Relaxed structures: P63/mmc Mg(10-10) on F-43m GaSb(110)

8 cells of Mg(10-10) on 5 of GaSb(110), with [1-21-3] along [001]; the film is strained by +1.8% and −1.5% in the plane and +0.2% along its normal. The learned potential PET-MAD placed the film on the substrate, for up to three pairs of terminations. DFT then relaxed up to 6 Å on each side of the interface, with the rest of the substrate held and the rest of the film rigid, and the same atoms of each slab alone.

The interface (Ga55Mg80Sb55), relaxed in r2SCAN+rVV10:
190
Lattice="0 6.1097 0 -21.6011 0 0 0 0 50.4" pbc="T T F"
Sb -19.446 1.736 7.416
Sb -15.126 1.736 7.416
Sb -10.806 1.736 7.416
Sb -6.486 1.736 7.416
Sb -2.166 1.736 7.416
Ga -17.288 0.458 8.195
Ga -12.968 0.458 8.195
Ga -8.648 0.458 8.195
Ga -4.328 0.458 8.195
Ga -0.007 0.458 8.195
Ga -19.436 3.026 9.753
Ga -15.116 3.026 9.753
Ga -10.796 3.026 9.753
Ga -6.476 3.026 9.753
Ga -2.155 3.026 9.753
Sb -21.598 4.568 9.881
Sb -17.278 4.568 9.881
Sb -12.958 4.568 9.881
Sb -8.637 4.568 9.881
Sb -4.317 4.568 9.881
Ga -21.598 0.015 12.024
Ga -17.278 0.015 12.024
Ga -12.958 0.015 12.024
Ga -8.637 0.015 12.024
Ga -4.317 0.015 12.024
Sb -19.438 1.552 11.988
Sb -15.118 1.552 11.988
Sb -10.797 1.552 11.988
Sb -6.477 1.552 11.988
Sb -2.157 1.552 11.988
Ga -19.441 3.055 14.17
Ga -15.121 3.055 14.17
Ga -10.8 3.055 14.17
Ga -6.48 3.055 14.17
Ga -2.16 3.055 14.17
Sb -17.281 4.582 14.17
Sb -12.961 4.582 14.17
Sb -8.64 4.582 14.17
Sb -4.32 4.582 14.17
Sb 0 4.582 14.17
Ga -17.281 0 16.33
Ga -12.961 0 16.33
Ga -8.64 0 16.33
Ga -4.32 0 16.33
Ga 0 0 16.33
Sb -19.441 1.527 16.33
Sb -15.121 1.527 16.33
Sb -10.8 1.527 16.33
Sb -6.48 1.527 16.33
Sb -2.16 1.527 16.33
Ga -19.441 3.055 18.49
Ga -15.121 3.055 18.49
Ga -10.8 3.055 18.49
Ga -6.48 3.055 18.49
Ga -2.16 3.055 18.49
Sb -17.281 4.582 18.49
Sb -12.961 4.582 18.49
Sb -8.64 4.582 18.49
Sb -4.32 4.582 18.49
Sb 0 4.582 18.49
Ga -17.281 0 20.65
Ga -12.961 0 20.65
Ga -8.64 0 20.65
Ga -4.32 0 20.65
Ga 0 0 20.65
Sb -19.441 1.527 20.65
Sb -15.121 1.527 20.65
Sb -10.8 1.527 20.65
Sb -6.48 1.527 20.65
Sb -2.16 1.527 20.65
Ga -19.441 3.055 22.81
Ga -15.121 3.055 22.81
Ga -10.8 3.055 22.81
Ga -6.48 3.055 22.81
Ga -2.16 3.055 22.81
Sb -17.281 4.582 22.81
Sb -12.961 4.582 22.81
Sb -8.64 4.582 22.81
Sb -4.32 4.582 22.81
Sb 0 4.582 22.81
Ga -21.582 0.038 24.944
Ga -8.642 0 24.942
Ga -4.316 0.053 24.939
Sb -15.14 1.487 24.945
Sb -10.802 1.477 24.939
Sb -6.485 1.53 24.932
Sb -19.433 1.554 25.003
Sb -2.149 1.564 24.972
Ga -17.295 6.072 25.015
Ga -12.973 6.079 24.987
Ga -6.463 3.135 27.005
Ga -2.176 3.261 26.997
Ga -15.145 2.933 27.142
Ga -10.755 2.938 27.113
Sb -12.94 4.405 27.064
Sb -8.66 4.565 27.072
Sb -4.356 4.722 27.143
Ga -19.475 3.115 27.159
Sb -17.271 4.553 27.216
Sb -21.598 4.738 27.163
Sb -14.99 1.162 29.152
Sb -6.584 1.644 29.19
Sb -2.279 1.978 29.301
Ga -0.174 0.204 29.353
Sb -10.749 1.448 29.364
Sb -19.419 1.679 29.439
Ga -12.827 5.462 29.443
Ga -8.505 5.898 29.358
Ga -4.331 6.064 29.479
Ga -17.317 5.9 29.558
Mg -7.566 3.747 31.092
Mg -18.321 3.777 31.23
Mg -4.767 2.124 31.33
Mg -10.323 5.296 31.315
Mg -12.927 1.113 31.442
Mg -2.179 0.191 31.475
Mg -15.561 2.571 31.474
Mg -21.135 4.886 31.484
Mg -7.559 0.638 32.133
Mg -21.051 1.936 32.121
Mg -2.135 3.341 32.094
Mg -12.963 4.12 32.102
Mg -15.671 5.5 32.094
Mg -18.352 0.659 32.198
Mg -10.223 2.322 32.179
Mg -4.869 5.125 32.153
Mg -3.534 1.352 34.041
Mg -6.235 2.946 33.95
Mg -17.03 2.974 34.005
Mg -19.681 4.447 34.009
Mg -8.889 4.488 33.984
Mg -11.56 6.098 34.041
Mg -14.306 1.467 34.069
Mg -0.796 5.97 34.103
Mg -19.696 1.413 34.941
Mg -8.896 1.437 34.914
Mg -0.772 2.928 34.899
Mg -11.617 3.027 34.892
Mg -3.494 4.418 34.888
Mg -14.335 4.513 34.901
Mg -17.012 6.006 34.942
Mg -6.205 5.996 34.901
Mg -12.954 0.663 36.784
Mg -2.154 0.663 36.784
Mg -15.654 2.191 36.784
Mg -4.854 2.191 36.784
Mg -18.354 3.718 36.784
Mg -7.554 3.718 36.784
Mg -21.054 5.245 36.784
Mg -10.254 5.245 36.784
Mg -18.354 0.663 37.693
Mg -7.554 0.663 37.693
Mg -21.054 2.191 37.693
Mg -10.254 2.191 37.693
Mg -12.954 3.718 37.693
Mg -2.154 3.718 37.693
Mg -15.654 5.245 37.693
Mg -4.854 5.245 37.693
Mg -14.303 1.428 39.543
Mg -3.503 1.428 39.543
Mg -17.003 2.956 39.543
Mg -6.203 2.956 39.543
Mg -19.703 4.483 39.543
Mg -8.903 4.483 39.543
Mg -11.603 6.011 39.543
Mg -0.802 6.011 39.543
Mg -19.705 1.427 40.405
Mg -8.904 1.427 40.405
Mg -11.604 2.954 40.405
Mg -0.804 2.954 40.405
Mg -14.305 4.482 40.405
Mg -3.504 4.482 40.405
Mg -17.005 6.009 40.405
Mg -6.204 6.009 40.405
Mg -12.954 0.663 42.332
Mg -2.153 0.663 42.332
Mg -15.654 2.19 42.332
Mg -4.853 2.19 42.332
Mg -18.354 3.718 42.332
Mg -7.553 3.718 42.332
Mg -21.054 5.245 42.332
Mg -10.253 5.245 42.332
Mg -18.354 0.663 43.097
Mg -7.554 0.663 43.097
Mg -21.054 2.191 43.097
Mg -10.254 2.191 43.097
Mg -12.954 3.718 43.097
Mg -2.153 3.718 43.097
Mg -15.654 5.246 43.097
Mg -4.854 5.246 43.097

The strained slab of P63/mmc Mg(10-10) alone (Mg80), relaxed in r2SCAN+rVV10:
80
Lattice="0 6.1097 0 -21.6011 0 0 0 0 25.6" pbc="T T F"
Mg -12.945 0.671 6.944
Mg -2.144 0.673 6.948
Mg -15.645 2.199 6.942
Mg -4.842 2.202 6.947
Mg -18.347 3.724 6.944
Mg -7.542 3.725 6.948
Mg -21.043 5.253 6.947
Mg -10.245 5.257 6.943
Mg -18.343 0.668 7.703
Mg -7.543 0.674 7.701
Mg -21.047 2.198 7.701
Mg -10.243 2.197 7.706
Mg -12.947 3.722 7.701
Mg -2.144 3.725 7.697
Mg -15.645 5.25 7.704
Mg -4.846 5.255 7.705
Mg -14.3 1.428 9.636
Mg -3.497 1.427 9.64
Mg -17 2.955 9.637
Mg -6.199 2.953 9.639
Mg -19.696 4.485 9.637
Mg -8.9 4.481 9.637
Mg -11.602 6.005 9.637
Mg -0.797 6.011 9.639
Mg -19.7 1.431 10.492
Mg -8.9 1.427 10.493
Mg -11.602 2.953 10.492
Mg -0.799 2.957 10.489
Mg -14.301 4.482 10.493
Mg -3.499 4.481 10.491
Mg -16.999 6.011 10.494
Mg -6.2 6.006 10.493
Mg -12.951 0.66 12.345
Mg -2.151 0.66 12.345
Mg -15.652 2.188 12.345
Mg -4.851 2.188 12.345
Mg -18.352 3.715 12.345
Mg -7.551 3.715 12.345
Mg -21.052 5.243 12.345
Mg -10.251 5.243 12.345
Mg -18.352 0.66 13.254
Mg -7.551 0.66 13.254
Mg -21.052 2.188 13.254
Mg -10.251 2.188 13.254
Mg -12.951 3.715 13.254
Mg -2.151 3.715 13.254
Mg -15.652 5.243 13.254
Mg -4.851 5.243 13.254
Mg -14.301 1.426 15.104
Mg -3.5 1.426 15.104
Mg -17.001 2.953 15.104
Mg -6.2 2.953 15.104
Mg -19.701 4.481 15.104
Mg -8.9 4.481 15.104
Mg -11.6 6.008 15.104
Mg -0.8 6.008 15.104
Mg -19.702 1.424 15.966
Mg -8.902 1.424 15.966
Mg -11.602 2.952 15.966
Mg -0.801 2.952 15.966
Mg -14.302 4.479 15.966
Mg -3.502 4.479 15.966
Mg -17.002 6.006 15.966
Mg -6.202 6.006 15.966
Mg -12.951 0.66 17.893
Mg -2.151 0.66 17.893
Mg -15.651 2.188 17.893
Mg -4.851 2.188 17.893
Mg -18.351 3.715 17.893
Mg -7.551 3.715 17.893
Mg -21.051 5.242 17.893
Mg -10.251 5.242 17.893
Mg -18.352 0.661 18.658
Mg -7.551 0.661 18.658
Mg -21.052 2.188 18.658
Mg -10.251 2.188 18.658
Mg -12.951 3.716 18.658
Mg -2.151 3.716 18.658
Mg -15.652 5.243 18.658
Mg -4.851 5.243 18.658
